Relaxed surfaces of WSi (P4/nmm)

Miller indices refer to the conventional cell with roughly a = 3.2 Å, c = 5.7 Å. A slab's termination, or an adsorbate's site, needn't be the most stable one. Unless it was free, the lattice is the bulk crystal's, which may come from another functional.

A (110) slab (8 Si and 8 W atoms), relaxed in RPBE:
16
Lattice="4.5208 0 0 0 5.6466 0 0 0 21.5213" pbc="T T F"
Si 2.26 2.054 7.248
Si 0 3.593 7.248
W 0 0.758 7.489
W 2.26 4.889 7.489
Si 0 2.168 9.587
Si 2.26 3.479 9.587
W 2.26 0.851 9.67
W 0 4.795 9.67
W 0 0.851 11.851
Si 2.26 2.168 11.934
Si 0 3.479 11.934
W 2.26 4.795 11.851
W 2.26 0.758 14.032
W 0 4.889 14.032
Si 0 2.054 14.274
Si 2.26 3.593 14.274

A (110) slab with C added as an adsorbate (1 C, 16 Si and 16 W atoms), relaxed in RPBE with the first 16 atoms held:
33
Lattice="4.5208 5.6466 0 -4.5208 5.6466 0 0 0 21.5213" pbc="T T F"
Si 0 3.593 5.998
Si -2.26 7.701 5.998
Si 2.26 7.701 5.998
Si 0 9.239 5.998
W 0 0.758 6.239
W -2.26 4.889 6.239
W 2.26 4.889 6.239
W 0 6.404 6.239
Si 0 2.168 8.337
Si -2.26 3.479 8.337
Si 2.26 3.479 8.337
Si 0 7.814 8.337
W 0 4.795 8.42
W -2.26 6.498 8.42
W 2.26 6.498 8.42
W 0 10.442 8.42
W 0.019 0.853 10.636
W -2.26 4.794 10.612
W 2.26 4.786 10.607
W -0.019 6.5 10.636
Si -2.26 7.847 10.621
Si 2.26 7.769 10.622
Si -0.008 3.504 10.695
Si 0.008 9.15 10.695
W 2.26 6.313 12.78
W -2.26 6.681 12.826
Si -2.26 3.175 12.915
W -0.195 4.841 12.866
W 0.195 10.488 12.866
Si -0.057 2.046 13.007
Si 0.057 7.693 13.007
Si 2.26 3.706 13.121
C -2.26 4.848 13.682

A (110) slab (16 Si and 16 W atoms), relaxed in RPBE with the first 16 atoms held:
32
Lattice="4.5208 5.6466 0 -4.5208 5.6466 0 0 0 21.5213" pbc="T T F"
Si 0 3.593 5.998
Si -2.26 7.701 5.998
Si 2.26 7.701 5.998
Si 0 9.239 5.998
W 0 0.758 6.239
W -2.26 4.889 6.239
W 2.26 4.889 6.239
W 0 6.404 6.239
Si 0 2.168 8.337
Si -2.26 3.479 8.337
Si 2.26 3.479 8.337
Si 0 7.814 8.337
W 0 4.795 8.42
W -2.26 6.498 8.42
W 2.26 6.498 8.42
W 0 10.442 8.42
W 0 0.85 10.601
W -2.26 4.795 10.601
W 2.26 4.794 10.601
W 0 6.496 10.601
Si 0 3.478 10.684
Si -2.26 7.812 10.686
Si 2.26 7.814 10.685
Si 0 9.124 10.684
W -0.001 4.889 12.781
W -2.26 6.402 12.784
W 2.26 6.4 12.78
W 0.001 10.536 12.781
Si 0 2.05 13.027
Si -2.26 3.597 13.023
Si 2.26 3.593 13.025
Si 0 7.696 13.027

A (110) slab with O added as an adsorbate (1 O, 16 Si and 16 W atoms), relaxed in RPBE with the first 16 atoms held:
33
Lattice="4.5208 5.6466 0 -4.5208 5.6466 0 0 0 21.5213" pbc="T T F"
Si 0 3.593 5.998
Si -2.26 7.701 5.998
Si 2.26 7.701 5.998
Si 0 9.239 5.998
W 0 0.758 6.239
W -2.26 4.889 6.239
W 2.26 4.889 6.239
W 0 6.404 6.239
Si 0 2.168 8.337
Si -2.26 3.479 8.337
Si 2.26 3.479 8.337
Si 0 7.814 8.337
W 0 4.795 8.42
W -2.26 6.498 8.42
W 2.26 6.498 8.42
W 0 10.442 8.42
W 0.008 0.859 10.63
W -2.249 4.795 10.598
W 2.262 4.788 10.595
W 0.006 6.508 10.599
Si 0.005 3.485 10.674
Si -2.255 7.815 10.68
Si 2.265 7.82 10.667
Si 0.009 9.14 10.677
W 2.189 6.412 12.749
W -0.052 4.855 12.793
W -2.246 6.459 12.796
W 0.011 10.554 12.798
Si -2.311 3.554 12.993
Si 2.288 3.673 13.016
Si -0.003 7.735 12.992
Si -0.184 2.109 13.104
O 0.737 0.99 14.135

A (110) slab with O added as an adsorbate (1 O, 16 Si and 16 W atoms), relaxed in RPBE with the first 16 atoms held:
33
Lattice="4.5208 5.6466 0 -4.5208 5.6466 0 0 0 21.5213" pbc="T T F"
Si 0 3.593 5.998
Si -2.26 7.701 5.998
Si 2.26 7.701 5.998
Si 0 9.239 5.998
W 0 0.758 6.239
W -2.26 4.889 6.239
W 2.26 4.889 6.239
W 0 6.404 6.239
Si 0 2.168 8.337
Si -2.26 3.479 8.337
Si 2.26 3.479 8.337
Si 0 7.814 8.337
W 0 4.795 8.42
W -2.26 6.498 8.42
W 2.26 6.498 8.42
W 0 10.442 8.42
W -0.024 0.854 10.628
W -2.26 4.799 10.602
W 2.26 4.757 10.63
W 0.024 6.5 10.628
Si -2.26 7.759 10.626
Si -0.012 3.49 10.68
Si 2.26 7.833 10.653
Si 0.012 9.137 10.68
W 0.095 4.828 12.818
W -2.26 6.326 12.775
W 2.26 6.501 12.78
W -0.095 10.475 12.818
Si 2.26 3.324 12.864
Si 0.026 2.044 13.03
Si -2.26 3.601 13.042
Si -0.026 7.691 13.03
O 2.26 4.674 14.026

A (110) slab with O added as an adsorbate (1 O, 16 Si and 16 W atoms), relaxed in RPBE with the first 16 atoms held:
33
Lattice="4.5208 5.6466 0 -4.5208 5.6466 0 0 0 21.5213" pbc="T T F"
Si 0 3.593 5.998
Si -2.26 7.701 5.998
Si 2.26 7.701 5.998
Si 0 9.239 5.998
W 0 0.758 6.239
W -2.26 4.889 6.239
W 2.26 4.889 6.239
W 0 6.404 6.239
Si 0 2.168 8.337
Si -2.26 3.479 8.337
Si 2.26 3.479 8.337
Si 0 7.814 8.337
W 0 4.795 8.42
W -2.26 6.498 8.42
W 2.26 6.498 8.42
W 0 10.442 8.42
W 0.019 0.85 10.618
W -2.26 4.785 10.591
W 2.26 4.777 10.617
W -0.019 6.497 10.618
Si 0.009 3.491 10.665
Si -2.26 7.787 10.721
Si 2.26 7.81 10.658
Si -0.009 9.138 10.665
W -0.062 4.885 12.773
W 2.26 6.394 12.767
W 0.062 10.532 12.773
Si -0.109 2.127 12.93
Si 0.109 7.774 12.93
Si -2.26 3.569 12.956
Si 2.26 3.722 13.075
W -2.26 6.555 13.202
O -2.26 6.669 14.944
